Relaxed crystal structures

Ca5Sb3As (P63/mcm), relaxed in r2SCAN:
{"group": "P6_3/mcm", "cell": {"a": 9.249, "c": 7.134}, "sites": [["Ca", "4d", "1/3", "2/3", 0], ["Ca", "6g", 0.2422, 0, 0.25], ["As", "2b", 0, 0, 0], ["Sb", "6g", 0.5848, 0, 0.25]]}

Ba5Sb3As (P63/mcm), relaxed in r2SCAN:
{"group": "P6_3/mcm", "cell": {"a": 10.306, "c": 7.927}, "sites": [["Ba", "4d", "1/3", "2/3", 0], ["Ba", "6g", 0.2439, 0, 0.25], ["As", "2b", 0, 0, 0], ["Sb", "6g", 0.5894, 0, 0.25]]}

Ba5AgSb3 (P63/mcm), relaxed in r2SCAN:
{"group": "P6_3/mcm", "cell": {"a": 10.19, "c": 7.955}, "sites": [["Ba", "4d", "1/3", "2/3", 0], ["Ba", "6g", 0.266, 0, 0.25], ["Ag", "2b", 0, 0, 0], ["Sb", "6g", 0.6122, 0, 0.25]]}

Ba5HgSb3 (P63/mcm), relaxed in r2SCAN:
{"group": "P6_3/mcm", "cell": {"a": 10.264, "c": 7.845}, "sites": [["Ba", "4d", "1/3", "2/3", 0], ["Ba", "6g", 0.2742, 0, 0.25], ["Hg", "2b", 0, 0, 0], ["Sb", "6g", 0.6186, 0, 0.25]]}

Ba2Ca3Sb3As (P63/mcm), relaxed in r2SCAN:
{"group": "P6_3/mcm", "cell": {"a": 9.379, "c": 8.248}, "sites": [["Ba", "4d", "1/3", "2/3", 0], ["Ca", "6g", 0.2268, 0, 0.25], ["As", "2b", 0, 0, 0], ["Sb", "6g", 0.5902, 0, 0.25]]}

Ba3ZrSb2As3 (P63/mcm), relaxed in r2SCAN:
{"group": "P6_3/mcm", "cell": {"a": 10.452, "c": 6.156}, "sites": [["Sb", "4d", "1/3", "2/3", 0], ["As", "6g", 0.2163, 0, 0.25], ["Zr", "2b", 0, 0, 0], ["Ba", "6g", 0.6403, 0, 0.25]]}
